Relaxed structures from a DFT study of gaseous Ir(iPr-amd); name: (N,N'-diisopropylacetamidinato)iridium

They can include metastable forms and fragments. An ion may have rearranged or come apart. Learned potentials proposed many of the starting structures.

The neutral form of Ir(iPr-amd) (8 C, 17 H, 1 Ir and 2 N atoms, singlet), relaxed in ωB97X-D3(BJ):
28
pbc="F F F"
Ir -1.547 -1.189 0.459
C 0.773 0.383 2.857
C 1.197 -0.791 1.971
C 1.096 -2.123 2.71
N 0.384 -0.853 0.772
C 0.542 -0.149 -0.342
C 1.742 0.658 -0.733
N -0.59 -0.278 -1.022
C -1.038 0.519 -2.147
C -2.009 -0.306 -2.986
C -1.67 1.829 -1.669
H 0.898 1.341 2.328
H -0.292 0.284 3.12
H 1.367 0.416 3.785
H 2.247 -0.644 1.661
H 1.401 -2.955 2.057
H 0.053 -2.302 3.02
H 1.728 -2.124 3.611
H 1.665 1.678 -0.324
H 1.824 0.732 -1.826
H 2.662 0.201 -0.342
H -0.155 0.755 -2.768
H -2.345 0.257 -3.871
H -2.897 -0.565 -2.385
H -1.539 -1.244 -3.316
H -2.042 2.425 -2.518
H -0.942 2.437 -1.109
H -2.512 1.61 -0.993

The cation of Ir(iPr-amd) (8 C, 17 H, 1 Ir and 2 N atoms, charge +1, doublet), relaxed in ωB97X-D3(BJ):
28
pbc="F F F"
Ir -1.723 -0.228 0.798
C 0.861 -3.119 0.138
C 0.789 -2.031 1.208
C 0.077 -2.495 2.473
N 0.085 -0.855 0.686
C 0.484 0.077 -0.182
C 1.825 0.259 -0.803
N -0.619 0.802 -0.384
C -0.796 2.048 -1.134
C -0.441 3.245 -0.253
C -2.227 2.106 -1.657
H 1.384 -2.766 -0.764
H 1.406 -3.993 0.526
H -0.151 -3.442 -0.152
H 1.807 -1.697 1.472
H 0.61 -3.344 2.922
H -0.946 -2.84 2.237
H 0.024 -1.688 3.221
H 2.116 1.318 -0.786
H 2.583 -0.33 -0.27
H 1.797 -0.075 -1.853
H -0.102 1.994 -1.99
H 0.595 3.185 0.114
H -0.547 4.18 -0.824
H -1.113 3.294 0.618
H -2.944 2.16 -0.818
H -2.374 3.008 -2.267
H -2.464 1.227 -2.274

The anion of Ir(iPr-amd) (8 C, 17 H, 1 Ir and 2 N atoms, charge -1, doublet), relaxed in ωB97X-D3(BJ):
28
pbc="F F F"
Ir -1.703 -1.662 1.492
C 0.542 0.51 3.147
C 0.973 -0.529 2.101
C 1.271 -1.874 2.767
N -0.037 -0.682 1.063
C 0.003 0.044 -0.078
C 1.26 0.868 -0.357
N -1.014 0 -0.886
C -1.019 0.656 -2.171
C -0.308 -0.196 -3.234
C -2.477 0.901 -2.575
H 0.37 1.492 2.674
H -0.41 0.186 3.597
H 1.302 0.63 3.941
H 1.92 -0.185 1.651
H 1.589 -2.613 2.014
H 0.36 -2.267 3.246
H 2.067 -1.765 3.527
H 1.457 1.587 0.453
H 1.168 1.433 -1.291
H 2.144 0.216 -0.443
H -0.525 1.654 -2.154
H -0.37 0.26 -4.24
H -0.773 -1.195 -3.269
H 0.756 -0.334 -2.982
H -2.552 1.408 -3.554
H -2.98 1.517 -1.813
H -3.014 -0.06 -2.626
